Relaxed structures: Pm-3m LaPd3(100) on F-43m CdSe(110)

3 cells of LaPd3(100) on 2 of CdSe(110), with [010] along [1-10]; the film is strained by +3.3% and −2.6% in the plane and +0.1% along its normal. The learned potential PET-MAD placed the film on the substrate, for up to three pairs of terminations. DFT then relaxed up to 6 Å on each side of the interface, with the rest of the substrate held and the rest of the film rigid, and the same atoms of each slab alone.

The interface (22 Cd, 9 La, 27 Pd and 22 Se atoms), relaxed in r2SCAN+rVV10:
80
Lattice="4.3211 0 0 0 12.2218 0 0 0 48" pbc="T T F"
Se 2.166 1.693 6.727
Se 2.166 7.804 6.727
Cd 0.005 0.479 7.459
Cd 0.005 6.59 7.459
Cd 2.165 3.071 8.951
Cd 2.165 9.182 8.951
Se 0.004 4.598 9.121
Se 0.004 10.708 9.121
Se 2.165 1.574 11.188
Se 2.165 7.685 11.188
Cd 0.005 0.041 11.277
Cd 0.005 6.152 11.277
Cd 2.161 3.056 13.383
Se 0 4.583 13.383
Cd 2.161 9.166 13.383
Se 0 10.694 13.383
Cd 0 0 15.544
Se 2.161 1.528 15.544
Cd 0 6.111 15.544
Se 2.161 7.639 15.544
Cd 2.161 3.056 17.704
Se 0 4.583 17.704
Cd 2.161 9.166 17.704
Se 0 10.694 17.704
Cd 0 0 19.865
Se 2.161 1.528 19.865
Cd 0 6.111 19.865
Se 2.161 7.639 19.865
Cd 2.161 3.056 22.025
Se 0 4.583 22.025
Cd 2.161 9.166 22.025
Se 0 10.694 22.025
Se 2.084 7.505 24.043
Cd 0.099 0.12 24.1
Se 2.249 1.609 24.262
Cd 4.232 5.989 24.287
Cd 2.317 9.403 25.806
Se 0.136 10.843 26.312
Se 4.24 4.495 26.469
Cd 2.053 2.929 26.589
Se 2.655 7.726 27.915
Cd 0.562 5.975 28.613
Cd 0.574 9.614 28.693
Se 1.58 1.6 28.861
La 2.877 3.736 30.73
La 2.909 11.904 30.743
La 2.783 7.814 30.891
Pd 0.638 1.737 31.209
Pd 0.688 5.757 31.249
Pd 0.701 9.878 31.293
Pd 2.857 1.719 33.001
Pd 0.708 3.726 33.073
Pd 2.847 5.744 33.051
Pd 0.663 7.805 33.104
Pd 2.854 9.897 33.062
Pd 0.717 11.946 33.063
La 2.864 3.735 35.143
Pd 0.696 5.77 35.144
La 2.848 7.822 35.141
Pd 0.697 9.877 35.132
La 2.866 11.914 35.14
Pd 0.705 1.714 35.155
Pd 2.861 1.713 37.195
Pd 0.699 3.749 37.195
Pd 2.861 5.787 37.195
Pd 0.699 7.823 37.195
Pd 2.861 9.861 37.195
Pd 0.699 11.897 37.195
Pd 0.698 1.712 39.247
Pd 0.698 5.786 39.247
Pd 0.698 9.859 39.247
La 2.862 3.75 39.356
La 2.862 7.824 39.356
La 2.862 11.898 39.356
Pd 2.853 1.712 41.279
Pd 0.697 3.747 41.257
Pd 2.853 5.786 41.279
Pd 0.697 7.821 41.257
Pd 2.853 9.86 41.279
Pd 0.697 11.895 41.257

The strained slab of Pm-3m LaPd3(100) alone (9 La and 27 Pd atoms), relaxed in r2SCAN+rVV10:
36
Lattice="4.3211 0 0 0 12.2218 0 0 0 24" pbc="T T F"
La 2.859 3.753 6.821
La 2.859 7.827 6.821
La 2.859 11.901 6.821
Pd 0.698 1.714 7.197
Pd 0.698 5.788 7.197
Pd 0.698 9.862 7.197
Pd 2.859 1.714 8.98
Pd 0.698 3.751 9.013
Pd 2.859 5.788 8.98
Pd 0.698 7.825 9.013
Pd 2.859 9.862 8.98
Pd 0.698 11.899 9.013
Pd 0.698 1.715 11.089
La 2.859 3.752 11.099
Pd 0.698 5.788 11.089
La 2.859 7.825 11.099
Pd 0.698 9.862 11.089
La 2.859 11.899 11.099
Pd 2.861 1.715 13.145
Pd 0.698 3.751 13.145
Pd 2.861 5.789 13.145
Pd 0.698 7.825 13.145
Pd 2.861 9.863 13.145
Pd 0.698 11.899 13.145
Pd 0.698 1.714 15.197
Pd 0.698 5.787 15.197
Pd 0.698 9.861 15.197
La 2.861 3.752 15.306
La 2.861 7.826 15.306
La 2.861 11.9 15.306
Pd 2.853 1.714 17.229
Pd 0.697 3.749 17.207
Pd 2.853 5.787 17.229
Pd 0.697 7.823 17.207
Pd 2.853 9.862 17.229
Pd 0.697 11.897 17.207

The interface (22 Cd, 9 La, 27 Pd and 22 Se atoms), relaxed in r2SCAN+rVV10:
80
Lattice="4.3211 0 0 0 12.2218 0 0 0 48" pbc="T T F"
Se 2.166 1.693 6.988
Se 2.166 7.804 6.988
Cd 0.005 0.479 7.72
Cd 0.005 6.59 7.72
Cd 2.165 3.071 9.213
Cd 2.165 9.182 9.213
Se 0.004 4.598 9.382
Se 0.004 10.708 9.382
Se 2.165 1.574 11.45
Se 2.165 7.685 11.45
Cd 0.005 0.041 11.539
Cd 0.005 6.152 11.539
Cd 2.161 3.056 13.645
Se 0 4.583 13.645
Cd 2.161 9.166 13.645
Se 0 10.694 13.645
Cd 0 0 15.805
Se 2.161 1.528 15.805
Cd 0 6.111 15.805
Se 2.161 7.639 15.805
Cd 2.161 3.056 17.966
Se 0 4.583 17.966
Cd 2.161 9.166 17.966
Se 0 10.694 17.966
Cd 0 0 20.126
Se 2.161 1.528 20.126
Cd 0 6.111 20.126
Se 2.161 7.639 20.126
Cd 2.161 3.056 22.287
Se 0 4.583 22.287
Cd 2.161 9.166 22.287
Se 0 10.694 22.287
Cd 0.086 0.008 24.433
Se 2.251 1.519 24.429
Cd 4.294 6.204 24.367
Se 2.138 7.705 24.481
Se 0.166 4.635 26.451
Cd 2.373 3.067 26.572
Se 0.042 10.738 26.615
Cd 2.2 9.172 26.681
Se 1.47 1.85 28.709
Cd 0.984 5.62 28.717
Cd 3.308 11.795 28.806
Se 3.03 7.817 28.898
Pd 0.738 3.561 30.439
Pd 3.137 5.74 30.483
Pd 0.999 7.768 30.463
Pd 3.139 1.554 30.593
Pd 3.21 9.719 30.561
Pd 1.09 11.736 30.569
La 1.091 1.62 32.572
Pd 3.234 3.704 32.583
La 1.084 5.693 32.561
La 1.086 9.766 32.589
Pd 3.266 11.779 32.611
Pd 3.26 7.719 32.664
Pd 3.229 1.642 34.657
Pd 1.066 3.666 34.67
Pd 3.232 5.686 34.678
Pd 1.076 7.722 34.678
Pd 3.235 9.768 34.685
Pd 1.08 11.812 34.68
La 1.066 1.623 36.741
Pd 3.23 3.66 36.749
La 1.066 5.697 36.741
Pd 3.23 7.734 36.749
La 1.066 9.771 36.741
Pd 3.23 11.808 36.749
Pd 3.235 1.622 38.846
Pd 3.235 5.696 38.846
Pd 3.235 9.77 38.846
Pd 1.077 3.662 38.885
Pd 1.077 7.736 38.885
Pd 1.077 11.81 38.885
Pd 3.236 3.658 40.685
Pd 3.236 7.732 40.685
Pd 3.236 11.806 40.685
La 1.077 1.627 41.066
La 1.077 5.7 41.066
La 1.077 9.774 41.066

The strained slab of Pm-3m LaPd3(100) alone (9 La and 27 Pd atoms), relaxed in r2SCAN+rVV10:
36
Lattice="4.3211 0 0 0 12.2218 0 0 0 24" pbc="T T F"
Pd 3.277 1.667 6.8
Pd 1.115 3.706 6.772
Pd 3.276 5.744 6.8
Pd 1.117 7.778 6.772
Pd 3.276 9.816 6.8
Pd 1.115 11.854 6.772
La 1.118 1.668 8.709
La 1.116 5.742 8.71
La 1.116 9.816 8.709
Pd 3.277 3.706 8.822
Pd 3.276 7.78 8.823
Pd 3.277 11.854 8.822
Pd 3.278 1.669 10.863
Pd 1.118 3.706 10.866
Pd 3.277 5.743 10.863
Pd 1.118 7.781 10.867
Pd 3.277 9.817 10.863
Pd 1.117 11.854 10.866
La 1.115 1.67 12.906
Pd 3.279 3.707 12.915
La 1.115 5.743 12.906
Pd 3.279 7.781 12.915
La 1.115 9.817 12.906
Pd 3.279 11.855 12.915
Pd 3.284 1.669 15.012
Pd 3.284 5.742 15.012
Pd 3.284 9.817 15.012
Pd 1.126 3.708 15.051
Pd 1.126 7.782 15.051
Pd 1.126 11.856 15.051
Pd 3.285 3.705 16.851
Pd 3.285 7.779 16.851
Pd 3.285 11.852 16.851
La 1.126 1.673 17.232
La 1.126 5.747 17.232
La 1.126 9.821 17.232
